Relaxed crystal structures

Ho2NiB10 (Pbam), relaxed in r2SCAN:
{"group": "Pbam", "cell": {"a": 5.521, "b": 11.028, "c": 4.128}, "sites": [["Ho", "4g", 0.186, 0.3628, 0], ["Ni", "2b", 0, 0, 0.5], ["B", "4h", 0.0276, 0.1861, 0.5], ["B", "4h", 0.1266, 0.5406, 0.5], ["B", "4h", 0.1604, 0.6987, 0.5], ["B", "8i", 0.2006, 0.1143, 0.1984]]}

Th2NiB10 (Pbam), relaxed in r2SCAN:
{"group": "Pbam", "cell": {"a": 5.641, "b": 11.203, "c": 4.177}, "sites": [["Th", "4g", 0.1939, 0.3639, 0], ["Ni", "2b", 0, 0, 0.5], ["B", "4h", 0.0356, 0.1885, 0.5], ["B", "4h", 0.1251, 0.5405, 0.5], ["B", "4h", 0.1529, 0.6971, 0.5], ["B", "8i", 0.2009, 0.1135, 0.1999]]}

Th2CoB10 (Pbam), relaxed in r2SCAN:
{"group": "Pbam", "cell": {"a": 5.612, "b": 11.202, "c": 4.178}, "sites": [["Th", "4g", 0.1989, 0.3658, 0], ["Co", "2b", 0, 0, 0.5], ["B", "4h", 0.0343, 0.1871, 0.5], ["B", "4h", 0.1274, 0.54, 0.5], ["B", "4h", 0.1532, 0.6971, 0.5], ["B", "8i", 0.2, 0.1131, 0.2002]]}

Pa2NiB10 (Pbam), relaxed in r2SCAN:
{"group": "Pbam", "cell": {"a": 5.54, "b": 10.979, "c": 4.112}, "sites": [["Pa", "4g", 0.1878, 0.3617, 0], ["Ni", "2b", 0, 0, 0.5], ["B", "4h", 0.0292, 0.1875, 0.5], ["B", "4h", 0.1257, 0.539, 0.5], ["B", "4h", 0.1568, 0.698, 0.5], ["B", "8i", 0.1988, 0.1134, 0.1973]]}

Th2FeB10 (Pbam), relaxed in r2SCAN:
{"group": "Pbam", "cell": {"a": 5.623, "b": 11.234, "c": 4.181}, "sites": [["Th", "4g", 0.211, 0.3698, 0], ["Fe", "2b", 0, 0, 0.5], ["B", "4h", 0.0391, 0.1873, 0.5], ["B", "4h", 0.1271, 0.5401, 0.5], ["B", "4h", 0.1481, 0.6969, 0.5], ["B", "8i", 0.2046, 0.1135, 0.2008]]}

Pa2CoB10 (Pbam), relaxed in r2SCAN:
{"group": "Pbam", "cell": {"a": 5.511, "b": 10.992, "c": 4.11}, "sites": [["Pa", "4g", 0.1952, 0.3645, 0], ["Co", "2b", 0, 0, 0.5], ["B", "4h", 0.0291, 0.1868, 0.5], ["B", "4h", 0.1271, 0.5387, 0.5], ["B", "4h", 0.1544, 0.6976, 0.5], ["B", "8i", 0.198, 0.113, 0.1975]]}

Pa2FeB10 (Pbam), relaxed in r2SCAN:
{"group": "Pbam", "cell": {"a": 5.517, "b": 11.033, "c": 4.107}, "sites": [["Pa", "4g", 0.2079, 0.3685, 0], ["Fe", "2b", 0, 0, 0.5], ["B", "4h", 0.0348, 0.1874, 0.5], ["B", "4h", 0.1267, 0.5388, 0.5], ["B", "4h", 0.1484, 0.6972, 0.5], ["B", "8i", 0.2021, 0.1137, 0.1982]]}

Pa2BeB10 (Pbam), relaxed in r2SCAN:
{"group": "Pbam", "cell": {"a": 5.488, "b": 10.875, "c": 4.094}, "sites": [["Pa", "4g", 0.1979, 0.3655, 0], ["Be", "2b", 0, 0, 0.5], ["B", "4h", 0.0243, 0.1853, 0.5], ["B", "4h", 0.1301, 0.5368, 0.5], ["B", "4h", 0.1598, 0.6971, 0.5], ["B", "8i", 0.1969, 0.1111, 0.1981]]}

Pa2BeB10 (I4/mmm), relaxed in r2SCAN:
{"group": "I4/mmm", "cell": {"a": 5.807, "c": 7.315}, "sites": [["Pa", "4c", 0, 0.5, 0], ["Be", "2a", 0, 0, 0], ["B", "16m", 0.1518, 0.1518, 0.2274], ["B", "4e", 0, 0, 0.3909]]}

Pa2BeB10 (Cmmm), relaxed in r2SCAN:
{"group": "Cmmm", "cell": {"a": 7.273, "b": 8.21, "c": 4.087}, "sites": [["Pa", "4j", 0, 0.2702, 0.5], ["Be", "2a", 0, 0, 0], ["B", "8p", 0.2247, 0.1527, 0], ["B", "8o", 0.2223, 0, 0.3018], ["B", "4g", 0.3891, 0, 0]]}

Y2NiB10 (Pbam), relaxed in r2SCAN:
{"group": "Pbam", "cell": {"a": 5.54, "b": 11.057, "c": 4.139}, "sites": [["Y", "4g", 0.1866, 0.3629, 0], ["Ni", "2b", 0, 0, 0.5], ["B", "4h", 0.0284, 0.1863, 0.5], ["B", "4h", 0.1266, 0.5407, 0.5], ["B", "4h", 0.1601, 0.6986, 0.5], ["B", "8i", 0.2006, 0.1141, 0.1987]]}

Pa2BeB10 (P4/mmm), relaxed in r2SCAN:
{"group": "P4/mmm", "cell": {"a": 4.11, "c": 7.327}, "sites": [["Pa", "1c", 0.5, 0.5, 0], ["Pa", "1d", 0.5, 0.5, 0.5], ["Be", "1a", 0, 0, 0], ["B", "8s", 0.3016, 0, 0.2252], ["B", "2g", 0, 0, 0.3907]]}

Pa2BeB10 (Cmmm), relaxed in r2SCAN:
{"group": "Cmmm", "cell": {"a": 14.679, "b": 8.217, "c": 4.095}, "sites": [["Pa", "8q", 0.1239, 0.2649, 0.5], ["Be", "4g", 0.1133, 0, 0], ["B", "4i", 0, 0.1495, 0], ["B", "4k", 0, 0, 0.3021], ["B", "8p", 0.2317, 0.1541, 0], ["B", "8o", 0.2294, 0, 0.3019], ["B", "4g", 0.3098, 0, 0], ["B", "4g", 0.4173, 0, 0], ["B", "4i", 0, 0.3471, 0], ["B", "4l", 0, 0.5, 0.3026]]}
